Relaxed crystal structures

KCo2Te2 (Cmcm), relaxed in r2SCAN:
{"group": "Cmcm", "cell": {"a": 5.682, "b": 15.601, "c": 5.7}, "sites": [["K", "4c", 0, 0.248, 0.25], ["Co", "8e", 0.2736, 0, 0], ["Te", "4c", 0, 0.6118, 0.25], ["Te", "4c", 0, 0.9001, 0.25]]}

Mn2Co4SiAs (P4/mmm), relaxed in r2SCAN:
{"group": "P4/mmm", "cell": {"a": 3.996, "c": 5.659}, "sites": [["Si", "1a", 0, 0, 0], ["As", "1d", 0.5, 0.5, 0.5], ["Mn", "1c", 0.5, 0.5, 0], ["Mn", "1b", 0, 0, 0.5], ["Co", "4i", 0, 0.5, 0.2458]]}

TiMn3Co8Si4 (Pm-3m), relaxed in r2SCAN:
{"group": "Pm-3m", "cell": {"a": 5.619}, "sites": [["Ti", "1a", 0, 0, 0], ["Mn", "3c", 0, 0.5, 0.5], ["Si", "1b", 0.5, 0.5, 0.5], ["Si", "3d", 0.5, 0, 0], ["Co", "8g", 0.2499, 0.2499, 0.2499]]}
